Relaxed structures from a DFT study of gaseous Ga(O2CH)2; name: bis(formato)gallium

They can include metastable forms and fragments. An ion may have rearranged or come apart. Learned potentials proposed many of the starting structures.

The neutral form of Ga(O2CH)2 (2 C, 1 Ga, 2 H and 4 O atoms, doublet), relaxed in ωB97X-D3(BJ):
9
pbc="F F F"
Ga 0.368 -0.231 -1.012
O 0.217 -1.477 0.539
C -0.979 -1.771 0.22
O -1.504 -1.246 -0.786
H -1.534 -2.486 0.838
O 1.824 1.043 -0.098
C 0.874 1.837 0.07
O -0.293 1.525 -0.332
H 1.027 2.805 0.561

The cation of Ga(O2CH)2 (2 C, 1 Ga, 2 H and 4 O atoms, charge +1, singlet), relaxed in ωB97X-D3(BJ):
9
pbc="F F F"
Ga -0.004 0.002 -0.001
O -1.381 -1.141 -0.684
C -0.941 -2.045 0.102
O 0.057 -1.725 0.827
H -1.394 -3.036 0.15
O 1.33 1.085 -0.848
C 0.943 2.044 -0.101
O -0.012 1.784 0.703
H 1.403 3.033 -0.148

The anion of Ga(O2CH)2 (2 C, 1 Ga, 2 H and 4 O atoms, charge -1, singlet), relaxed in ωB97X-D3(BJ):
9
pbc="F F F"
Ga -0.717 -1.344 0.466
O 1.213 -0.8 -0.065
C 1.332 -0.927 -1.33
O 0.445 -1.257 -2.118
H 2.352 -0.714 -1.719
O -1.324 0.613 0.129
C -1.15 1.268 1.211
O -0.661 0.835 2.256
H -1.489 2.327 1.168
